Relaxed point defects in Mg2SeS (R-3m)

Each is one defect in a periodic cell, named by the atoms that it adds and removes. Nearby atoms may have rearranged, and its site needn't be the most stable one. Unless it was free, the lattice is the bulk crystal's, which may come from another functional.

One S vacancy (Mg24S11Se12, charge -2), relaxed in r2SCAN+rVV10:
47
Lattice="-7.5277 2.1731 -6.1492 -1.8819 -7.6057 -6.1492 -9.4096 1.0865 6.1492" pbc="T T T"
S -9.422 -3.259 -9.224
Mg -9.412 -5.433 -7.738
Mg -5.644 -5.435 -7.722
Mg -11.309 -2.187 -7.738
Mg -7.54 -2.18 -7.718
Se -15.041 -4.31 -6.163
Se -11.309 -4.376 -6.142
Se -7.562 -4.37 -6.096
Se -9.423 -1.118 -6.125
Mg -3.767 -6.51 -4.583
Mg -16.935 -3.252 -4.566
Mg -5.638 -3.249 -4.585
Mg -11.31 -0.008 -4.581
Mg -7.516 0.011 -4.587
Mg -13.166 -3.236 -4.542
Mg -7.71 -6.531 -4.365
Mg -9.484 -3.381 -4.356
S -13.191 -5.44 -3.078
S -5.631 -5.42 -3.077
S -15.089 -2.192 -3.051
S -3.764 -2.17 -3.08
S -7.487 -2.121 -3.083
S -11.368 -2.038 -3.076
S -13.098 0.958 -3.08
S -9.377 1.112 -3.105
S -5.635 1.092 -3.083
Mg -11.107 -4.33 -1.795
Mg -14.981 2.302 -1.803
Mg -7.686 -4.397 -1.745
Mg -13.157 -1.073 -1.576
Mg -9.434 -1.083 -1.621
Mg -5.658 -1.086 -1.598
Mg -1.892 -1.092 -1.572
Mg -11.302 2.156 -1.613
Se -11.258 -6.489 -0.059
Se -13.138 -3.261 -0.025
Se -5.676 -3.273 -0.044
Se -9.377 -3.24 0.015
Se -15.042 0.036 -0.031
Se -11.263 0.018 0.036
Se -7.563 -0.014 -0.023
Se -3.8 0.008 0.02
Mg -11.28 -2.169 1.59
Mg -7.506 -2.172 1.614
Mg -13.157 1.107 1.581
Mg -9.258 1.141 1.735
S -9.452 -1.133 3.077

One S vacancy (Mg24S11Se12, charge -1, atomic moments summing to 0.3 μB), relaxed in r2SCAN+rVV10:
47
Lattice="-7.5277 2.1731 -6.1492 -1.8819 -7.6057 -6.1492 -9.4096 1.0865 6.1492" pbc="T T T"
S -9.412 -3.258 -9.227
Mg -9.413 -5.432 -7.739
Mg -5.646 -5.433 -7.731
Mg -11.299 -2.177 -7.743
Mg -7.532 -2.172 -7.73
Se -15.047 -4.331 -6.158
Se -11.302 -4.356 -6.147
Se -7.551 -4.358 -6.106
Se -9.415 -1.112 -6.133
Mg -3.765 -6.513 -4.574
Mg -16.935 -3.255 -4.567
Mg -5.632 -3.249 -4.578
Mg -11.309 -0.006 -4.572
Mg -7.525 0.004 -4.575
Mg -13.169 -3.243 -4.546
Mg -7.655 -6.514 -4.41
Mg -9.467 -3.364 -4.409
S -13.186 -5.435 -3.078
S -5.635 -5.425 -3.079
S -15.078 -2.185 -3.068
S -7.514 -2.154 -3.081
S -3.764 -2.17 -3.078
S -11.342 -2.082 -3.078
S -13.125 1.002 -3.078
S -9.389 1.104 -3.088
S -5.644 1.091 -3.079
Mg -7.636 -4.4 -1.702
Mg -11.165 -4.346 -1.748
Mg -14.999 2.284 -1.748
Mg -13.158 -1.075 -1.584
Mg -9.425 -1.081 -1.612
Mg -5.654 -1.086 -1.596
Mg -1.897 -1.092 -1.578
Mg -11.298 2.162 -1.61
Se -11.269 -6.502 -0.05
Se -13.148 -3.267 -0.022
Se -9.395 -3.252 -0.005
Se -5.676 -3.274 -0.035
Se -15.052 0.031 -0.024
Se -11.263 0.02 0.027
Se -7.544 -0.002 -0.002
Se -3.791 0.014 0.016
Mg -11.285 -2.169 1.588
Mg -7.514 -2.173 1.605
Mg -13.168 1.096 1.587
Mg -9.304 1.145 1.693
S -9.425 -1.099 3.073

One Se vacancy (Mg24S12Se11, charge -2), loosely relaxed in r2SCAN+rVV10:
47
Lattice="-7.5277 2.1731 -6.1492 -1.8819 -7.6057 -6.1492 -9.4096 1.0865 6.1492" pbc="T T T"
S -9.384 -3.271 -9.237
Mg -9.41 -5.436 -7.76
Mg -5.651 -5.409 -7.752
Mg -11.289 -2.172 -7.781
Mg -7.505 -2.19 -7.748
Se -11.304 -4.335 -6.151
Se -9.421 -1.09 -6.163
Se -7.554 -4.365 -6.129
Se -15.074 -4.337 -6.134
Mg -3.601 -6.557 -4.721
Mg -17.128 -3.351 -4.71
Mg -7.492 0.125 -4.716
Mg -7.515 -6.532 -4.524
Mg -13.18 -3.262 -4.521
Mg -9.418 -3.256 -4.52
Mg -5.649 -3.266 -4.533
Mg -11.298 -0.005 -4.533
S -5.624 -5.441 -3.089
S -15.041 -2.165 -3.086
S -11.294 -2.194 -3.065
S -7.521 -2.154 -3.093
S -3.773 -2.181 -3.069
S -13.192 1.091 -3.07
S -9.364 1.109 -3.12
S -5.647 1.111 -3.111
S -13.167 -5.463 -3.043
S -9.448 -5.459 -3.036
Mg -7.518 -4.345 -1.621
Mg -13.165 -1.083 -1.624
Mg -9.399 -1.096 -1.635
Mg -5.636 -1.089 -1.633
Mg -11.301 2.18 -1.634
Mg -1.694 -1.005 -1.451
Mg -11.323 -4.492 -1.428
Mg -15.222 2.209 -1.43
Se -9.394 -3.26 0.008
Se -5.643 -3.261 -0.003
Se -13.211 -3.19 -0.007
Se -15.013 -0.073 -0.001
Se -11.258 0.015 -0.024
Se -7.512 -0.017 -0.004
Se -3.742 -0.014 -0.026
Mg -11.31 -2.161 1.592
Mg -7.526 -2.179 1.624
Mg -13.164 1.062 1.594
Mg -9.402 1.086 1.605
S -9.432 -1.08 3.079

One Se vacancy (Mg24S12Se11, charge -1, atomic moments summing to 0.3 μB), loosely relaxed in r2SCAN+rVV10:
47
Lattice="-7.5277 2.1731 -6.1492 -1.8819 -7.6057 -6.1492 -9.4096 1.0865 6.1492" pbc="T T T"
S -9.39 -3.266 -9.238
Mg -9.408 -5.434 -7.758
Mg -5.645 -5.409 -7.757
Mg -11.285 -2.165 -7.776
Mg -7.504 -2.193 -7.754
Se -11.301 -4.335 -6.153
Se -5.604 -1.164 -6.152
Se -9.412 -1.1 -6.164
Se -7.547 -4.367 -6.129
Se -15.06 -4.35 -6.136
Mg -7.481 0.152 -4.756
Mg -3.597 -6.554 -4.74
Mg -17.147 -3.369 -4.733
Mg -7.521 -6.533 -4.521
Mg -13.184 -3.264 -4.527
Mg -9.415 -3.257 -4.521
Mg -5.635 -3.259 -4.535
Mg -11.29 -0.004 -4.542
S -13.164 -5.458 -3.051
S -5.633 -5.44 -3.085
S -15.06 -2.18 -3.094
S -11.292 -2.189 -3.069
S -7.523 -2.16 -3.089
S -3.753 -2.169 -3.061
S -13.182 1.088 -3.07
S -9.362 1.111 -3.132
S -5.65 1.107 -3.104
S -9.453 -5.46 -3.024
Mg -7.524 -4.348 -1.613
Mg -13.18 -1.092 -1.621
Mg -9.4 -1.093 -1.636
Mg -5.632 -1.086 -1.629
Mg -11.296 2.181 -1.634
Mg -11.334 -4.499 -1.409
Mg -1.67 -0.987 -1.422
Mg -15.229 2.204 -1.404
Se -9.403 -3.252 0.006
Se -5.644 -3.262 -0.004
Se -13.209 -3.189 -0.004
Se -11.268 0.015 -0.026
Se -7.514 -0.016 -0.003
Se -3.756 -0.002 -0.019
Mg -11.311 -2.159 1.598
Mg -7.529 -2.186 1.62
Mg -13.169 1.059 1.601
Mg -9.407 1.082 1.602
S -9.425 -1.086 3.082

One interstitial S atom (Mg24S13Se12, charge -2), loosely relaxed in r2SCAN+rVV10:
49
Lattice="-7.5277 2.1731 -6.1492 -1.8819 -7.6057 -6.1492 -9.4096 1.0865 6.1492" pbc="T T T"
S -9.398 -3.24 -9.219
Mg -9.411 -5.434 -7.789
Mg -5.593 -5.394 -7.743
Mg -11.364 -2.27 -7.689
Mg -7.467 -2.149 -7.743
Se -11.29 -4.403 -6.166
Se -7.54 -4.356 -6.167
Se -9.392 -1.093 -6.19
Se -15.023 -4.346 -6.134
Se -3.767 -4.281 -6.067
Se -5.588 -1.126 -6.064
Se -13.248 -1.132 -6.045
Mg -7.567 -6.555 -4.572
Mg -3.745 -6.48 -4.589
Mg -9.458 -3.28 -4.573
Mg -11.243 0.025 -4.578
Mg -7.483 -0.005 -4.589
Mg -5.744 -3.321 -4.533
Mg -16.91 -3.246 -4.528
Mg -13.149 -3.2 -4.525
S -11.244 -2.115 -3.192
S -13.097 1.092 -3.191
S -9.293 1.152 -3.22
S -5.729 -5.57 -3.1
S -9.383 -5.419 -3.086
S -7.68 -2.181 -3.103
S -5.622 1.081 -3.066
S -15.093 -2.194 -3.031
S -13.049 -4.936 -2.909
S -4.39 -2.541 -2.802
Mg -13.172 -1.089 -1.697
Mg -9.406 -1.054 -1.732
Mg -11.259 2.152 -1.729
Mg -7.502 -4.332 -1.63
Mg -11.224 -4.214 -1.57
Mg -14.904 2.163 -1.569
Mg -5.757 -1.108 -1.541
Mg -1.825 -1.056 -1.421
Se -11.253 0.017 -0.504
Se -11.224 -6.482 -0.011
Se -9.397 -3.235 0.017
Se -7.569 0.026 -0.021
Se -3.761 0.013 -0.041
Mg -11.302 -2.254 1.566
Mg -7.464 -2.185 1.624
Mg -13.246 1.131 1.564
Mg -9.497 1.028 1.737
S -11.478 -0.103 2.434
S -8.92 -1.224 3.24

One interstitial S atom (Mg24S13Se12, charge -1, atomic moments summing to 0.6 μB), loosely relaxed in r2SCAN+rVV10:
49
Lattice="-7.5277 2.1731 -6.1492 -1.8819 -7.6057 -6.1492 -9.4096 1.0865 6.1492" pbc="T T T"
S -9.381 -3.22 -9.244
Mg -9.389 -5.423 -7.805
Mg -5.581 -5.434 -7.764
Mg -7.495 -2.12 -7.764
Mg -11.257 -2.305 -7.652
Se -11.265 -4.368 -6.154
Se -7.537 -4.354 -6.2
Se -15.005 -4.282 -6.178
Se -9.39 -1.06 -6.208
Se -18.724 -4.293 -6.132
Se -13.225 -1.118 -5.967
Mg -5.754 -3.325 -4.711
Mg -7.539 -6.557 -4.566
Mg -3.75 -6.481 -4.569
Mg -9.446 -3.254 -4.566
Mg -11.251 0.021 -4.582
Mg -7.485 -0.01 -4.57
Mg -16.872 -3.224 -4.527
Mg -13.142 -3.207 -4.497
S -2.756 -1.591 -3.461
S -9.313 1.139 -3.17
S -5.717 -5.627 -3.133
S -9.372 -5.414 -3.093
S -11.277 -2.109 -3.097
S -7.729 -2.14 -3.133
S -13.109 1.063 -3.096
S -5.596 1.088 -3.094
S -13.02 -5.196 -3.045
S -15.069 -2.183 -3.005
S -4.692 -2.713 -2.723
Mg -7.381 -4.263 -1.699
Mg -9.397 -1.045 -1.684
Mg -11.247 2.159 -1.685
Mg -11.197 -4.264 -1.619
Mg -13.131 -1.064 -1.603
Mg -14.936 2.21 -1.619
Mg -5.74 -0.997 -1.503
Mg -1.693 -0.979 -1.471
Se -11.159 0.074 -0.218
Se -3.73 0.001 -0.06
Se -9.328 -3.252 -0.027
Se -13.13 -3.219 0.026
Se -14.997 0.013 0.026
Se -7.53 0.032 -0.005
Mg -11.117 -2.223 1.469
Mg -13.13 1.262 1.469
Mg -7.465 -2.175 1.652
Mg -9.481 1.043 1.664
S -9.127 -1.076 3.103

One interstitial Se atom (Mg24S12Se13, charge -2), relaxed in r2SCAN+rVV10:
49
Lattice="-7.5277 2.1731 -6.1492 -1.8819 -7.6057 -6.1492 -9.4096 1.0865 6.1492" pbc="T T T"
S -9.398 -3.261 -9.206
Mg -9.42 -5.44 -7.779
Mg -5.599 -5.399 -7.748
Mg -11.356 -2.276 -7.682
Mg -7.474 -2.149 -7.75
Se -11.293 -4.407 -6.172
Se -7.545 -4.357 -6.171
Se -15.023 -4.318 -6.152
Se -9.396 -1.114 -6.179
Se -18.722 -4.293 -6.139
Se -3.789 -4.289 -6.073
Se -5.604 -1.139 -6.074
Se -13.246 -1.131 -6.034
Mg -7.572 -6.553 -4.571
Mg -3.747 -6.48 -4.588
Mg -9.459 -3.287 -4.571
Mg -11.244 0.025 -4.568
Mg -7.484 -0.01 -4.589
Mg -5.749 -3.321 -4.545
Mg -16.9 -3.237 -4.517
Mg -13.146 -3.201 -4.524
S -11.241 -2.121 -3.201
S -13.1 1.099 -3.199
S -9.284 1.157 -3.226
S -5.725 -5.579 -3.108
S -9.37 -5.412 -3.073
S -7.691 -2.175 -3.11
S -5.642 1.096 -3.058
S -15.098 -2.198 -3.03
S -13.043 -4.92 -2.895
S -4.426 -2.558 -2.782
Mg -7.465 -4.313 -1.651
Mg -13.184 -1.096 -1.713
Mg -9.409 -1.051 -1.74
Mg -11.258 2.148 -1.737
Mg -11.215 -4.207 -1.568
Mg -14.894 2.165 -1.568
Mg -5.762 -1.095 -1.533
Mg -1.805 -1.044 -1.313
Se -11.272 0.003 -0.524
Se -9.365 -3.249 -0.004
Se -7.577 0.023 -0.023
Se -3.779 0.023 -0.028
Mg -11.274 -2.356 1.511
Mg -13.328 1.197 1.518
Mg -7.461 -2.183 1.626
Mg -9.415 1.074 1.739
Se -11.497 -0.115 2.433
S -8.901 -1.226 3.25

One interstitial Se atom (Mg24S12Se13, charge -1, atomic moments summing to 0.6 μB), relaxed in r2SCAN+rVV10:
49
Lattice="-7.5277 2.1731 -6.1492 -1.8819 -7.6057 -6.1492 -9.4096 1.0865 6.1492" pbc="T T T"
S -9.372 -3.226 -9.244
Mg -9.396 -5.427 -7.812
Mg -5.586 -5.44 -7.763
Mg -7.502 -2.12 -7.763
Mg -11.209 -2.311 -7.643
Se -11.255 -4.375 -6.152
Se -7.556 -4.365 -6.209
Se -15.002 -4.234 -6.205
Se -9.391 -1.055 -6.202
Se -18.697 -4.278 -6.111
Se -13.21 -1.109 -5.912
Mg -5.742 -3.319 -4.786
Mg -7.542 -6.563 -4.566
Mg -3.747 -6.484 -4.565
Mg -9.452 -3.254 -4.566
Mg -11.253 0.02 -4.56
Mg -7.487 -0.006 -4.564
Mg -16.854 -3.213 -4.524
Mg -13.138 -3.207 -4.484
Se -2.858 -1.651 -3.432
S -5.711 -5.692 -3.161
S -7.782 -2.103 -3.159
S -9.316 1.138 -3.174
S -9.363 -5.408 -3.098
S -13.02 -5.214 -3.05
S -11.283 -2.116 -3.072
S -13.118 1.062 -3.072
S -5.596 1.099 -3.095
S -15.077 -2.188 -2.992
S -4.875 -2.819 -2.667
Mg -7.275 -4.203 -1.748
Mg -9.405 -1.039 -1.675
Mg -11.246 2.149 -1.676
Mg -11.179 -4.273 -1.631
Mg -13.13 -1.064 -1.602
Mg -14.934 2.23 -1.631
Mg -5.723 -0.952 -1.495
Mg -1.656 -0.958 -1.421
Se -11.159 0.074 -0.181
Se -9.285 -3.273 -0.054
Se -3.726 -0.003 -0.054
Se -13.124 -3.235 0.006
Se -15.007 0.026 0.007
Se -7.532 0.043 -0.003
Mg -11.077 -2.281 1.42
Mg -13.158 1.324 1.42
Mg -7.464 -2.171 1.665
Mg -9.443 1.065 1.666
S -9.142 -1.066 3.099

One interstitial Mg atom (Mg25S12Se12, charge +2), loosely relaxed in r2SCAN+rVV10:
49
Lattice="-7.5277 2.1731 -6.1492 -1.8819 -7.6057 -6.1492 -9.4096 1.0865 6.1492" pbc="T T T"
S -9.409 -3.306 -9.197
Mg -9.464 -5.469 -7.736
Mg -5.679 -5.423 -7.73
Mg -11.286 -2.21 -7.722
Mg -7.531 -2.213 -7.728
Se -11.308 -4.368 -6.158
Se -7.576 -4.378 -6.176
Se -3.754 -4.413 -6.162
Se -15.054 -4.315 -6.174
Se -9.395 -1.092 -6.17
Se -5.695 -1.049 -6.161
Se -18.81 -4.345 -6.15
Mg -7.543 -6.559 -4.589
Mg -16.971 -3.281 -4.573
Mg -9.45 -3.258 -4.59
Mg -13.142 -3.247 -4.601
Mg -11.257 0.016 -4.612
Mg -3.769 -6.573 -4.532
Mg -7.574 0.018 -4.53
Mg -6.021 -3.479 -4.413
S -5.651 -5.477 -3.055
S -9.383 -5.418 -3.084
S -15.091 -2.197 -3.112
S -11.27 -2.178 -3.105
S -7.565 -2.162 -3.055
S -13.166 1.105 -3.107
S -9.428 1.074 -3.075
S -5.678 1.101 -3.051
S -13.132 -5.388 -3.043
S -3.745 -2.173 -3.034
Mg -13.19 -1.096 -2.01
Mg -11.23 -4.348 -1.621
Mg -7.511 -4.336 -1.581
Mg -9.413 -1.104 -1.617
Mg -5.672 -1.067 -1.574
Mg -1.842 -1.067 -1.575
Mg -15.023 2.224 -1.621
Mg -11.307 2.176 -1.618
Se -9.385 -3.273 -0.023
Se -5.624 -3.25 -0.019
Se -11.236 0.033 0.006
Se -7.552 -0.008 -0.009
Se -3.759 0.008 -0.022
Mg -13.175 -1.092 0.804
Mg -7.501 -2.157 1.547
Mg -9.361 1.111 1.64
Mg -10.926 -2.371 1.772
Mg -13.156 1.501 1.759
S -9.345 -1.078 3.108

One interstitial Mg atom (Mg25S12Se12, charge +1, atomic moments summing to 0.3 μB), loosely relaxed in r2SCAN+rVV10:
49
Lattice="-7.5277 2.1731 -6.1492 -1.8819 -7.6057 -6.1492 -9.4096 1.0865 6.1492" pbc="T T T"
S -9.394 -3.295 -9.192
Mg -9.464 -5.466 -7.738
Mg -5.664 -5.412 -7.718
Mg -11.289 -2.187 -7.746
Mg -7.517 -2.203 -7.718
Se -7.595 -4.386 -6.176
Se -15.054 -4.319 -6.172
Se -11.301 -4.349 -6.168
Se -9.41 -1.099 -6.172
Se -3.721 -4.472 -6.145
Se -5.734 -0.994 -6.138
Mg -7.539 -6.559 -4.588
Mg -16.973 -3.282 -4.573
Mg -13.142 -3.255 -4.595
Mg -9.448 -3.255 -4.588
Mg -11.255 0.019 -4.611
Mg -3.767 -6.57 -4.527
Mg -7.575 0.019 -4.527
Mg -6.018 -3.473 -4.425
S -9.382 -5.421 -3.084
S -15.104 -2.206 -3.122
S -11.258 -2.174 -3.118
S -3.704 -2.138 -3.05
S -13.154 1.108 -3.115
S -9.426 1.073 -3.069
S -5.667 -5.484 -3.047
S -13.147 -5.396 -3.047
S -7.582 -2.17 -3.046
S -5.669 1.116 -3.041
Mg -13.194 -1.107 -2.001
Mg -11.239 -4.345 -1.625
Mg -7.511 -4.34 -1.58
Mg -9.425 -1.1 -1.603
Mg -5.655 -1.079 -1.596
Mg -1.839 -1.066 -1.571
Mg -15.026 2.209 -1.622
Mg -11.307 2.158 -1.603
Se -11.273 -6.511 -0.003
Se -9.379 -3.277 -0.024
Se -5.624 -3.25 -0.012
Se -7.531 -0.011 -0.017
Se -3.77 0.005 -0.022
Se -11.205 0.042 0.056
Mg -13.214 -1.113 0.749
Mg -7.504 -2.155 1.554
Mg -9.355 1.114 1.638
Mg -10.942 -2.367 1.75
Mg -13.168 1.482 1.754
S -9.36 -1.09 3.102

S in place of one Mg atom (Mg23S13Se12, charge +2), relaxed in r2SCAN+rVV10:
48
Lattice="-7.5277 2.1731 -6.1492 -1.8819 -7.6057 -6.1492 -9.4096 1.0865 6.1492" pbc="T T T"
S -9.403 -3.175 -9.287
Mg -5.622 -5.534 -7.811
Mg -11.228 -2.107 -7.831
Mg -7.604 -2.1 -7.811
S -9.417 -5.431 -7.305
Se -11.183 -4.422 -6.271
Se -7.668 -4.426 -6.259
Se -3.847 -4.365 -6.156
Se -14.971 -4.338 -6.176
Se -5.704 -1.149 -6.157
Se -9.407 -1.105 -6.148
Mg -11.306 -0.008 -4.591
Mg -3.725 -6.536 -4.525
Mg -16.978 -3.284 -4.524
Mg -7.523 0.042 -4.524
Mg -7.459 -6.553 -4.448
Mg -13.35 -3.181 -4.416
Mg -9.404 -3.181 -4.448
Mg -5.466 -3.155 -4.416
S -13.137 -5.41 -3.113
S -9.403 -5.427 -3.127
S -5.644 -5.393 -3.102
S -11.35 -2.219 -3.115
S -7.494 -2.193 -3.101
S -3.68 -2.124 -3.06
S -9.494 1.039 -3.128
S -5.569 1.048 -3.139
S -13.243 1.059 -3.113
S -15.122 -2.21 -3.001
Mg -9.484 -1.087 -1.701
Mg -5.559 -1.063 -1.681
Mg -11.331 2.11 -1.7
Mg -11.293 -4.344 -1.59
Mg -7.529 -4.347 -1.618
Mg -1.849 -1.067 -1.56
Mg -15.053 2.172 -1.59
Mg -13.196 -1.1 -1.549
Se -7.542 0.133 -0.122
Se -11.262 -6.503 -0.019
Se -5.646 -3.259 -0.015
Se -9.362 -3.187 -0.026
Se -11.278 0.009 -0.024
Se -3.78 0.013 0.001
Mg -13.165 1.094 1.549
Mg -11.281 -2.168 1.551
Mg -7.548 -2.362 1.732
Mg -9.466 1.054 1.695
S -9.372 -1.065 3.036

S in place of one Mg atom (Mg23S13Se12, charge -2), loosely relaxed in r2SCAN+rVV10:
48
Lattice="-7.5277 2.1731 -6.1492 -1.8819 -7.6057 -6.1492 -9.4096 1.0865 6.1492" pbc="T T T"
S -9.517 -3.102 -9.508
Mg -5.709 -5.488 -7.954
Mg -7.608 -2.198 -7.954
Mg -11.219 -2.301 -7.761
S -7.874 -4.545 -7.361
Se -3.913 -4.367 -6.255
Se -5.739 -1.204 -6.256
Se -15.085 -4.373 -6.215
Se -9.41 -1.153 -6.173
Se -11.319 -4.358 -6.083
Se -7.55 -4.358 -5.266
Mg -17.012 -3.302 -4.574
Mg -13.178 -3.268 -4.649
Mg -11.31 -0.009 -4.582
Mg -3.807 -6.555 -4.516
Mg -5.499 -3.173 -4.458
Mg -7.58 -0.018 -4.517
Mg -9.624 -3.224 -4.445
S -5.563 0.917 -3.359
S -15.018 -2.152 -3.28
S -9.53 1.017 -3.156
S -13.187 -5.469 -3.107
S -3.749 -2.165 -3.087
S -5.606 -5.479 -2.968
S -11.349 -2.176 -3.046
S -7.549 -2.114 -2.968
S -13.207 1.04 -3.046
S -9.527 -5.5 -2.921
Mg -13.259 -1.135 -1.662
Mg -11.37 -4.383 -1.571
Mg -7.542 -4.354 -1.607
Mg -1.924 -1.11 -1.611
Mg -9.38 -1.003 -1.586
Mg -5.721 -0.959 -1.612
Mg -15.128 2.124 -1.571
Mg -11.205 2.159 -1.586
Se -9.447 -3.271 -0.065
Se -5.61 -3.238 -0.069
Se -0.089 -0.05 -0.008
Se -11.336 -0.025 -0.029
Se -3.822 0.035 -0.026
Se -7.551 -0.018 0.066
Mg -11.332 -2.152 1.493
Mg -7.538 -2.172 1.501
Mg -13.176 1.041 1.494
Mg -9.386 1.101 1.58
Mg -5.722 0.883 1.704
S -9.45 -1.077 3.042

S in place of one Mg atom (Mg23S13Se12, charge -4), loosely relaxed in r2SCAN+rVV10:
48
Lattice="-7.5277 2.1731 -6.1492 -1.8819 -7.6057 -6.1492 -9.4096 1.0865 6.1492" pbc="T T T"
S -9.407 -3.137 -9.293
Mg -5.727 -5.434 -7.758
Mg -11.242 -2.231 -7.741
Mg -7.628 -2.244 -7.668
Se -15.001 -4.318 -6.29
Se -3.783 -4.392 -6.163
Se -11.342 -4.363 -6.107
Se -9.447 -1.089 -6.117
Se -5.647 -1.111 -6.146
Se -7.56 2.152 -6.108
Se -7.476 -4.297 -6.024
Mg -11.552 -0.115 -4.652
Mg -13.153 -3.328 -4.579
Mg -9.452 -3.245 -4.561
Mg -7.541 -6.509 -4.538
Mg -3.747 -6.535 -4.452
Mg -16.979 -3.319 -4.481
Mg -5.676 -3.199 -4.506
Mg -7.459 0.273 -4.253
S -4.971 1.046 -3.486
S -10.011 1.072 -3.401
S -5.657 -5.39 -3.106
S -11.383 -2.24 -3.099
S -3.739 -2.218 -3.109
S -12.985 -5.514 -3.049
S -9.372 -5.397 -3.006
S -15.043 -2.212 -3.029
S -7.598 -2.121 -3.027
S -13.276 1.033 -2.942
S -7.431 1.308 -2.067
Mg -5.889 -0.508 -1.663
Mg -11.267 -4.312 -1.581
Mg -7.547 -4.277 -1.603
Mg -13.156 -1.126 -1.581
Mg -1.958 -1.125 -1.578
Mg -9.016 -0.407 -1.634
Mg -15.09 2.139 -1.556
Mg -11.281 2.205 -1.643
Se -5.684 -3.299 -0.054
Se -11.16 -0.102 -0.064
Se -3.859 0.037 -0.107
Se -9.418 -3.355 0.058
Se -7.534 -0.288 0.516
Mg -12.887 0.949 1.404
Mg -11.274 -2.205 1.621
Mg -9.319 1.121 1.64
Mg -7.607 -2.349 1.787
S -9.485 -1.129 3.225

S in place of one Mg atom (Mg23S13Se12, charge +1, atomic moments summing to 0.7 μB), loosely relaxed in r2SCAN+rVV10:
48
Lattice="-7.5277 2.1731 -6.1492 -1.8819 -7.6057 -6.1492 -9.4096 1.0865 6.1492" pbc="T T T"
S -9.399 -3.193 -9.272
Mg -11.236 -2.121 -7.832
Mg -5.675 -5.474 -7.738
Mg -7.578 -2.177 -7.738
S -9.538 -5.501 -7.366
Se -11.181 -4.435 -6.254
Se -14.979 -4.328 -6.164
Se -9.409 -1.098 -6.172
Se -7.433 -4.291 -6.065
Mg -11.332 -0.024 -4.619
Mg -7.448 -6.48 -4.505
Mg -3.73 -6.545 -4.522
Mg -16.981 -3.285 -4.516
Mg -9.337 -3.209 -4.505
Mg -5.557 -3.208 -4.508
Mg -7.533 0.043 -4.522
Mg -13.331 -3.196 -4.422
S -9.573 0.993 -3.2
S -13.164 -5.418 -3.102
S -9.404 -5.429 -3.108
S -5.616 -5.427 -3.059
S -11.337 -2.234 -3.136
S -3.723 -2.15 -3.09
S -7.509 -2.149 -3.058
S -13.249 1.08 -3.136
S -5.581 1.06 -3.124
S -15.103 -2.2 -3.01
Mg -9.481 -1.087 -1.703
Mg -5.574 -1.064 -1.683
Mg -11.329 2.114 -1.703
Mg -11.289 -4.339 -1.602
Mg -7.52 -4.341 -1.621
Mg -13.189 -1.095 -1.556
Mg -1.869 -1.078 -1.585
Mg -15.049 2.172 -1.602
Se -7.552 0.144 -0.107
Se -11.267 -6.504 -0.025
Se -13.165 -3.276 -0.009
Se -5.651 -3.261 -0.014
Se -9.357 -3.198 -0.013
Se -15.066 0.015 -0.01
Se -11.275 0.011 -0.037
Se -3.776 0.006 -0.022
Mg -11.281 -2.179 1.564
Mg -13.174 1.099 1.564
Mg -7.552 -2.339 1.728
Mg -9.472 1.051 1.701
S -9.393 -1.085 3.046

S in place of one Mg atom (Mg23S13Se12, charge -1, atomic moments summing to 0.7 μB), loosely relaxed in r2SCAN+rVV10:
48
Lattice="-7.5277 2.1731 -6.1492 -1.8819 -7.6057 -6.1492 -9.4096 1.0865 6.1492" pbc="T T T"
S -9.489 -3.126 -9.447
Mg -5.654 -5.47 -7.939
Mg -7.566 -2.159 -7.941
Mg -11.259 -2.268 -7.746
S -8.071 -4.649 -7.448
Se -15.078 -4.368 -6.202
Se -3.871 -4.367 -6.218
Se -9.404 -1.159 -6.179
Se -5.72 -1.168 -6.217
Se -11.332 -4.35 -6.104
Se -7.525 -4.355 -5.424
Mg -16.989 -3.289 -4.605
Mg -13.174 -3.268 -4.629
Mg -11.318 -0.016 -4.579
Mg -3.809 -6.576 -4.518
Mg -5.478 -3.161 -4.472
Mg -7.601 -0.008 -4.517
Mg -9.637 -3.243 -4.441
S -5.57 0.955 -3.294
S -15.036 -2.161 -3.204
S -9.534 1.016 -3.161
S -13.174 -5.462 -3.104
S -3.752 -2.164 -3.066
S -9.51 -5.489 -2.965
S -5.656 -5.459 -3.03
S -11.35 -2.181 -3.039
S -7.556 -2.168 -3.031
S -13.211 1.038 -3.038
Mg -11.352 -4.382 -1.575
Mg -7.552 -4.359 -1.608
Mg -13.227 -1.118 -1.629
Mg -1.914 -1.104 -1.603
Mg -9.397 -1.015 -1.599
Mg -5.713 -1.01 -1.596
Mg -15.118 2.14 -1.574
Mg -11.223 2.15 -1.597
Se -9.44 -3.267 -0.052
Se -5.628 -3.25 -0.062
Se -11.33 -0.021 -0.019
Se -7.553 -0.032 0.044
Se -3.823 0.041 -0.03
Se -0.079 -0.045 -0.002
Mg -7.536 -2.168 1.518
Mg -11.299 -2.134 1.524
Mg -13.144 1.063 1.525
Mg -9.39 1.099 1.554
Mg -5.747 0.876 1.709
S -9.435 -1.07 3.045
